Relaxed surfaces of Zr3N2 (R-3m)

Miller indices refer to the conventional cell with roughly a = 3.3 Å, c = 23.7 Å. A slab's termination, or an adsorbate's site, needn't be the most stable one. Unless it was free, the lattice is the bulk crystal's, which may come from another functional.

A (0001) slab (4 N and 6 Zr atoms), relaxed in RPBE:
10
Lattice="3.2905 0 0 -1.6453 2.8497 0 0 0 28.1864" pbc="T T F"
Zr 0 0 7.539
N 1.645 0.95 8.81
Zr 0 1.9 10.115
N 0 0 11.461
Zr 1.645 0.95 12.778
Zr 0 1.9 15.409
N 0 0 16.725
Zr 1.645 0.95 18.072
N 0 1.9 19.376
Zr 0 0 20.648

A (0001) slab with H added as an adsorbate (1 H, 16 N and 24 Zr atoms), relaxed in RPBE with the first 20 atoms held:
41
Lattice="6.581 0 0 -3.2905 5.6993 0 0 0 28.1864" pbc="T T F"
Zr 0 0 6.289
Zr 3.291 0 6.289
Zr -1.645 2.85 6.289
Zr 1.645 2.85 6.289
N 1.645 0.95 7.56
N 4.936 0.95 7.56
N 0 3.8 7.56
N 3.291 3.8 7.56
Zr 0 1.9 8.865
Zr 3.291 1.9 8.865
Zr -1.645 4.749 8.865
Zr 1.645 4.749 8.865
N 0 0 10.211
N 3.291 0 10.211
N -1.645 2.85 10.211
N 1.645 2.85 10.211
Zr 1.645 0.95 11.528
Zr 4.936 0.95 11.528
Zr 0 3.8 11.528
Zr 3.291 3.8 11.528
Zr 0.003 1.901 14.158
Zr 3.294 1.9 14.16
Zr -1.641 4.752 14.16
Zr 1.647 4.752 14.16
N 0.002 0.002 15.473
N 3.292 0.001 15.476
N -1.643 2.85 15.473
N 1.646 2.85 15.473
Zr 1.641 0.955 16.822
Zr 4.944 0.955 16.823
Zr 0.002 3.794 16.822
Zr 3.293 3.801 16.808
N 0.002 1.901 18.118
N 3.292 1.903 18.132
N -1.645 4.749 18.132
N 1.649 4.749 18.132
Zr 3.29 0 19.395
Zr 1.649 2.852 19.389
Zr 4.93 2.852 19.389
Zr 3.29 5.693 19.389
H 3.29 3.799 20.38

A (0001) slab with H added as an adsorbate (1 H, 16 N and 24 Zr atoms), relaxed in RPBE with the first 20 atoms held:
41
Lattice="6.581 0 0 -3.2905 5.6993 0 0 0 28.1864" pbc="T T F"
Zr 0 0 6.289
Zr 3.291 0 6.289
Zr -1.645 2.85 6.289
Zr 1.645 2.85 6.289
N 1.645 0.95 7.56
N 4.936 0.95 7.56
N 0 3.8 7.56
N 3.291 3.8 7.56
Zr 0 1.9 8.865
Zr 3.291 1.9 8.865
Zr -1.645 4.749 8.865
Zr 1.645 4.749 8.865
N 0 0 10.211
N 3.291 0 10.211
N -1.645 2.85 10.211
N 1.645 2.85 10.211
Zr 1.645 0.95 11.528
Zr 4.936 0.95 11.528
Zr 0 3.8 11.528
Zr 3.291 3.8 11.528
Zr -0.002 1.897 14.16
Zr 3.292 1.897 14.16
Zr -1.645 4.747 14.163
Zr 1.645 4.749 14.16
N 1.645 2.848 15.468
N -1.645 2.85 15.476
N -3.289 5.696 15.476
N -0.002 5.696 15.476
Zr 4.936 0.948 16.824
Zr 1.645 0.955 16.814
Zr 0.006 3.794 16.815
Zr 3.284 3.794 16.815
N -0.007 1.894 18.137
N 3.297 1.894 18.137
N -1.645 4.748 18.091
N 1.645 4.756 18.137
Zr 1.645 2.85 19.371
Zr -1.645 2.878 19.412
Zr -3.266 5.686 19.412
Zr -0.024 5.686 19.412
H -1.645 4.75 20.566

A (0001) slab (16 N and 24 Zr atoms), relaxed in RPBE with the first 20 atoms held:
40
Lattice="6.581 0 0 -3.2905 5.6993 0 0 0 28.1864" pbc="T T F"
Zr 0 0 6.289
Zr 3.291 0 6.289
Zr -1.645 2.85 6.289
Zr 1.645 2.85 6.289
N 1.645 0.95 7.56
N 4.936 0.95 7.56
N 0 3.8 7.56
N 3.291 3.8 7.56
Zr 0 1.9 8.865
Zr 3.291 1.9 8.865
Zr -1.645 4.749 8.865
Zr 1.645 4.749 8.865
N 0 0 10.211
N 3.291 0 10.211
N -1.645 2.85 10.211
N 1.645 2.85 10.211
Zr 1.645 0.95 11.528
Zr 4.936 0.95 11.528
Zr 0 3.8 11.528
Zr 3.291 3.8 11.528
Zr 0.005 1.902 14.159
Zr 3.295 1.903 14.159
Zr -1.641 4.752 14.159
Zr 1.65 4.752 14.159
N 0.005 0.003 15.474
N 3.295 0.003 15.473
N -1.64 2.852 15.474
N 1.649 2.852 15.474
Zr 1.65 0.952 16.821
Zr 4.94 0.952 16.821
Zr 0.005 3.802 16.821
Zr 3.295 3.802 16.821
N 0.004 1.902 18.125
N 3.295 1.903 18.126
N -1.641 4.752 18.126
N 1.65 4.752 18.126
Zr 0.005 0.004 19.393
Zr 3.295 0.003 19.394
Zr -1.639 2.852 19.393
Zr 1.648 2.851 19.393
